Relaxed structures: Pd7Sn8

In Pd7Sn8, a fraction x of the Sn atoms was replaced by Pb. Every composition used one cell of 15 atoms with 8 of these sites, and the atoms and the lattice relaxed.

Pd7Sn8 (P2/m), relaxed in PBEsol (VASP):
{"group": "P2/m", "cell": {"a": 5.522, "b": 4.227, "c": 12.883, "beta": 101.72}, "sites": [["Pd", "1a", 0, 0, 0], ["Pd", "1d", 0.5, 0, 0], ["Pd", "1f", 0, 0.5, 0.5], ["Pd", "2m", 0.3893, 0, 0.2217], ["Pd", "2n", 0.1195, 0.5, 0.2924], ["Sn", "2m", 0.1419, 0, 0.8128], ["Sn", "2m", 0.2487, 0, 0.4341], ["Sn", "2n", 0.2801, 0.5, 0.0815], ["Sn", "2n", 0.3602, 0.5, 0.6692]]}

Pd7Sn7Pb (Pm), relaxed in PBEsol (VASP) (doubtful: the cells may differ in a second way, such as a distortion that only some of them made, so their differences needn't come from the stated change):
{"group": "Pm", "cell": {"a": 5.573, "b": 4.204, "c": 13.022, "beta": 102.11}, "sites": [["Pb", "1a", 0.1406, 0, 0.8138], ["Pd", "1a", 0.3905, 0, 0.2221], ["Pd", "1a", 0.5038, 0, 0.0049], ["Pd", "1a", 0.6148, 0, 0.7796], ["Pd", "1a", 0.9999, 0, 0.0049], ["Pd", "1b", 0.0034, 0.5, 0.4986], ["Pd", "1b", 0.1226, 0.5, 0.2933], ["Pd", "1b", 0.865, 0.5, 0.6975], ["Sn", "1a", 0.2509, 0, 0.4333], ["Sn", "1a", 0.7497, 0, 0.5613], ["Sn", "1a", 0.8594, 0, 0.189], ["Sn", "1b", 0.2806, 0.5, 0.0829], ["Sn", "1b", 0.3609, 0.5, 0.6679], ["Sn", "1b", 0.6427, 0.5, 0.3304], ["Sn", "1b", 0.7153, 0.5, 0.9205]]}

Pd7Sn4Pb4 (Pm), relaxed in PBEsol (VASP):
{"group": "Pm", "cell": {"a": 5.635, "b": 4.244, "c": 13.247, "beta": 101.88}, "sites": [["Pb", "1a", 0.1392, 0, 0.8175], ["Pb", "1a", 0.2574, 0, 0.4397], ["Pb", "1a", 0.8557, 0, 0.1895], ["Pb", "1b", 0.7309, 0.5, 0.9125], ["Pd", "1a", 0.0245, 0, 0.0123], ["Pd", "1a", 0.3825, 0, 0.2213], ["Pd", "1a", 0.5104, 0, 0.0001], ["Pd", "1a", 0.5891, 0, 0.7588], ["Pd", "1b", 0.1231, 0.5, 0.2978], ["Pd", "1b", 0.8702, 0.5, 0.7023], ["Pd", "1b", 0.9798, 0.5, 0.4987], ["Sn", "1a", 0.7595, 0, 0.5702], ["Sn", "1b", 0.3038, 0.5, 0.0842], ["Sn", "1b", 0.3414, 0.5, 0.6647], ["Sn", "1b", 0.6324, 0.5, 0.3303]]}

Pd7SnPb7 (Pm), relaxed in PBEsol (VASP) (doubtful: the cells may differ in a second way, such as a distortion that only some of them made, so their differences needn't come from the stated change):
{"group": "Pm", "cell": {"a": 5.686, "b": 4.362, "c": 13.125, "beta": 100.54}, "sites": [["Pb", "1a", 0.1485, 0, 0.8139], ["Pb", "1a", 0.2484, 0, 0.4361], ["Pb", "1a", 0.8477, 0, 0.1887], ["Pb", "1b", 0.2929, 0.5, 0.0825], ["Pb", "1b", 0.3647, 0.5, 0.6613], ["Pb", "1b", 0.6219, 0.5, 0.3353], ["Pb", "1b", 0.7327, 0.5, 0.9131], ["Pd", "1a", 0.0107, 0, 0.0049], ["Pd", "1a", 0.37, 0, 0.2218], ["Pd", "1a", 0.5084, 0, 0.9963], ["Pd", "1a", 0.6155, 0, 0.7697], ["Pd", "1b", 0.1065, 0.5, 0.2941], ["Pd", "1b", 0.8836, 0.5, 0.7066], ["Pd", "1b", 0.9817, 0.5, 0.5011], ["Sn", "1a", 0.7669, 0, 0.5745]]}

Pd7Pb8 (P2/m), relaxed in PBEsol (VASP):
{"group": "P2/m", "cell": {"a": 5.687, "b": 4.398, "c": 13.148, "beta": 100.56}, "sites": [["Pb", "2m", 0.1498, 0, 0.8132], ["Pb", "2m", 0.2403, 0, 0.4294], ["Pb", "2n", 0.2789, 0.5, 0.0837], ["Pb", "2n", 0.371, 0.5, 0.6645], ["Pd", "1a", 0, 0, 0], ["Pd", "1d", 0.5, 0, 0], ["Pd", "1f", 0, 0.5, 0.5], ["Pd", "2m", 0.3788, 0, 0.2226], ["Pd", "2n", 0.1091, 0.5, 0.2888]]}
